Relaxed point defects in Ca3Ta4O12F2 (R-3m)

Each is one defect in a periodic cell, named by the atoms that it adds and removes. Nearby atoms may have rearranged, and its site needn't be the most stable one. Unless it was free, the lattice is the bulk crystal's, which may come from another functional.

Ta in place of one Ca atom (Ca11F8O48Ta17, charge +2, atomic moments summing to 0.8 μB), loosely relaxed in r2SCAN:
84
Lattice="0 8.5698 5.9366 7.4216 -4.2849 5.9366 7.4216 4.2849 -5.9366" pbc="T T T"
F 7.429 4.318 -3.494
Ca 5.599 5.422 -2.953
Ta 11.127 2.207 -2.895
O 5.237 2.887 -2.025
O 7.672 6.917 -1.905
O 9.806 3.119 -1.773
O 6.118 5.086 -0.586
O 7.476 2.733 -0.34
O 8.87 5.102 -0.175
Ta 5.558 3.252 -0.101
Ta 3.809 -0.001 0.002
Ta 11.143 0.004 0.004
Ta 7.484 6.439 -0.004
Ta 9.266 3.206 0.084
O 3.715 3.777 0.147
Ta 9.297 9.676 0.069
Ta 12.992 3.254 0.157
O 6.003 7.775 0.295
O 2.367 1.351 0.409
O 5.11 1.392 0.404
O 7.394 10.178 0.378
O 9.75 1.347 0.493
O 12.472 1.353 0.457
O 8.76 7.834 0.581
O 11.135 3.755 1.007
O 5.865 3.559 1.848
O 5.132 9.832 1.786
O 11.097 -0.49 1.937
O 3.742 -0.438 1.95
O 1.609 3.492 1.868
O 7.225 5.977 1.919
O 13.57 3.329 2.021
O 9.611 10.017 2.004
O 8.891 3.443 2.092
F 3.695 6.383 2.422
F 7.357 -0.083 2.465
F 10.963 6.246 2.529
Ca 1.898 1.114 2.804
Ca 5.537 7.543 2.76
Ca 7.308 10.717 2.791
Ca 9.26 0.933 2.891
Ta 0.164 4.293 2.947
Ca 12.984 7.365 2.895
Ta 3.728 10.648 2.919
Ta 7.228 4.306 2.956
Ta 10.626 4.251 3.043
Ca 5.541 1.022 3.073
Ca 1.894 7.464 3.115
Ca 9.237 7.618 3.055
Ca 7.27 -2.165 3.215
Ca 3.712 4.301 3.15
F 11.068 2.306 3.432
F 3.705 2.139 3.545
F 7.329 8.622 3.481
O 8.888 5.197 3.838
O 9.595 -1.486 3.913
O 13.614 5.252 3.932
O 7.202 2.6 3.961
O 3.762 8.998 3.993
O 11.065 9.059 4.016
O 5.116 -1.276 4.148
O 1.57 5.111 4.066
O 5.925 5.085 4.101
O 11.162 4.737 4.892
O 8.749 0.743 5.309
O 2.371 7.228 5.527
O 9.753 7.208 5.462
O 12.452 7.194 5.459
O 7.376 -1.581 5.585
O 5.977 0.799 5.604
O 3.724 4.8 5.649
O 5.122 7.192 5.589
Ta 13.038 5.343 5.793
Ta 9.299 -1.103 5.868
Ta 7.468 2.12 5.875
Ta 9.224 5.38 5.88
O 8.837 3.475 6.054
Ta 5.554 5.325 6.063
O 7.469 5.848 6.357
O 6.096 3.482 6.479
O 9.874 5.402 7.687
O 7.641 1.646 7.788
O 5.194 5.64 7.961
F 7.392 4.212 9.389

F in place of one O atom (Ca24F17O95Ta32, charge +1), loosely relaxed in r2SCAN:
168
Lattice="-7.4216 4.2849 11.8732 -7.4216 -4.2849 -11.8732 0 -8.5698 11.8732" pbc="T T T"
F -7.422 -4.278 -9.447
O -7.424 -5.871 -6.383
O -8.803 -3.487 -6.378
O -6.048 -3.483 -6.376
Ta -5.572 -5.349 -5.937
O -8.88 -5.117 -4.009
O -5.978 -5.117 -4.011
O -7.429 -2.604 -4.009
F -7.433 -8.562 -3.5
F -11.141 -2.134 -3.488
F -3.714 -2.139 -3.498
Ca -5.579 -7.487 -2.979
Ta -7.428 -4.28 -2.97
Ca -3.722 -4.281 -2.969
O -7.429 -5.955 -1.927
O -8.878 -3.432 -1.928
O -5.973 -3.445 -1.93
O -12.584 -1.346 -0.477
O -7.426 -10.163 -0.436
O -8.8 -7.773 -0.439
O -6.044 -7.767 -0.436
O -11.138 -3.7 -0.437
O -3.71 -3.738 -0.44
O -9.781 -1.325 -0.433
O -5.082 -1.35 -0.446
O -2.328 -1.344 -0.44
Ta -5.586 -9.627 -0.008
Ta -7.433 -6.416 0.001
Ta -9.266 -3.198 0.003
Ta -5.567 -3.212 -0.003
Ta -1.866 -3.207 -0.003
Ta -11.268 -0.095 -0.042
O -8.809 -5.065 0.436
O -6.054 -5.074 0.438
O -7.422 -2.677 0.433
O -8.881 -9.403 1.925
O -5.974 -9.406 1.925
O -7.43 -6.889 1.926
O -9.677 -2.961 1.929
O -5.165 -2.976 1.923
O -2.264 -2.977 1.923
O -12.579 -2.949 1.916
O -3.715 -0.465 1.924
O -11.116 -0.446 1.903
F -11.141 -6.421 2.446
F -3.717 -6.429 2.425
F -7.446 0.016 2.439
Ca -5.577 -11.77 2.991
Ta -7.426 -8.567 2.965
Ca -3.73 -8.567 2.984
Ca -12.985 -5.357 3.015
Ca -9.279 -5.353 2.968
Ca -5.571 -5.352 2.969
Ca -1.869 -5.35 2.974
Ta -11.127 -2.117 2.966
Ca -7.418 -2.134 2.96
Ta -3.714 -2.14 2.968
Ca -0.012 -2.134 2.974
Ca -5.569 1.064 2.961
Ca -9.258 1.068 3.139
F -7.426 -4.275 3.49
O -7.426 -10.243 4.006
O -8.877 -7.729 4.006
O -5.974 -7.73 4.006
O -11.139 -3.797 4.003
O -3.717 -3.816 4.005
O -12.581 -1.281 4.002
O -9.686 -1.278 4.014
O -5.17 -1.299 4.002
O -2.263 -1.3 4.005
O -11.141 -8.01 5.49
O -3.718 -8.018 5.497
O -12.518 -5.626 5.49
O -9.766 -5.627 5.489
O -5.092 -5.63 5.495
O -2.338 -5.632 5.49
O -7.428 -1.584 5.495
O -8.805 0.8 5.518
O -6.051 0.798 5.497
Ta -7.43 -10.707 5.936
Ta -9.281 -7.495 5.932
Ta -5.574 -7.495 5.935
Ta -1.864 -7.497 5.935
Ta -11.139 -4.279 5.925
Ta -3.714 -4.282 5.934
Ta -9.28 -1.075 5.949
Ta -5.566 -1.071 5.933
Ta -1.859 -1.069 5.934
Ta -7.418 2.148 5.951
O -8.808 -9.36 6.375
O -6.052 -9.36 6.375
O -7.43 -6.973 6.375
O -12.512 -2.933 6.371
O -9.754 -2.938 6.374
O -5.094 -2.936 6.372
O -2.339 -2.934 6.373
O -11.135 -0.551 6.38
O -3.715 -0.548 6.372
O -12.587 -7.268 7.861
O -9.687 -7.26 7.863
O -5.17 -7.261 7.864
O -2.267 -7.261 7.862
O -11.128 -4.745 7.861
O -3.719 -4.747 7.865
O -8.875 -0.847 7.876
O -5.978 -0.834 7.86
O -7.413 1.683 7.877
F -7.434 -4.282 8.386
Ca -9.29 -3.186 8.836
Ca -9.274 -9.637 8.893
Ca -5.572 -9.638 8.899
Ca -1.863 -9.632 8.905
Ta -11.143 -6.42 8.893
Ca -7.423 -6.432 8.893
Ta -3.718 -6.424 8.903
Ca -0.016 -6.421 8.894
Ca -5.566 -3.217 8.889
Ca -1.867 -3.207 8.902
Ta -7.423 0.001 8.906
Ca -3.708 0.001 8.89
F -7.425 -8.568 9.442
F -11.14 -2.141 9.43
F -3.723 -2.135 9.443
O -3.713 -8.101 9.943
O -12.592 -5.582 9.939
O -5.177 -5.592 9.945
O -2.267 -5.586 9.945
O -8.875 0.839 9.945
O -11.128 -8.084 9.962
O -9.697 -5.602 9.964
O -7.406 -1.667 9.956
O -5.97 0.818 9.957
O -7.452 -5.865 11.441
O -6.075 -3.501 11.436
O -8.837 -3.426 11.399
Ta -9.26 -5.191 11.832
Ta -3.712 -8.569 11.87
Ta -5.572 -5.373 11.876
Ta -1.869 -5.351 11.873
Ta -7.386 -2.103 11.886
Ta -5.581 1.021 11.886
O -12.484 -7.216 12.305
F -9.718 -7.245 12.309
O -5.102 -7.23 12.307
O -2.343 -7.217 12.311
O -11.124 -4.863 12.31
O -3.727 -4.835 12.308
O -8.781 -0.788 12.316
O -7.418 1.572 12.315
O -6.003 -0.819 12.351
O -8.88 -5.151 13.778
O -5.983 -5.134 13.802
O -7.446 -2.629 13.789
Ca -1.86 -7.496 14.842
Ta -7.439 -4.301 14.84
Ca -3.713 -4.283 14.841
F -11.139 -6.423 15.389
F -3.719 -6.427 15.364
F -7.426 0.003 15.356
O -7.444 -5.969 15.889
O -8.892 -3.461 15.874
O -5.991 -3.451 15.876
Ta -5.574 -3.209 17.799
O -6.042 -5.079 18.249
O -7.426 -2.693 18.243
O -8.799 -5.077 18.253
Ca -5.596 -5.358 20.711
F -7.425 -4.277 21.303
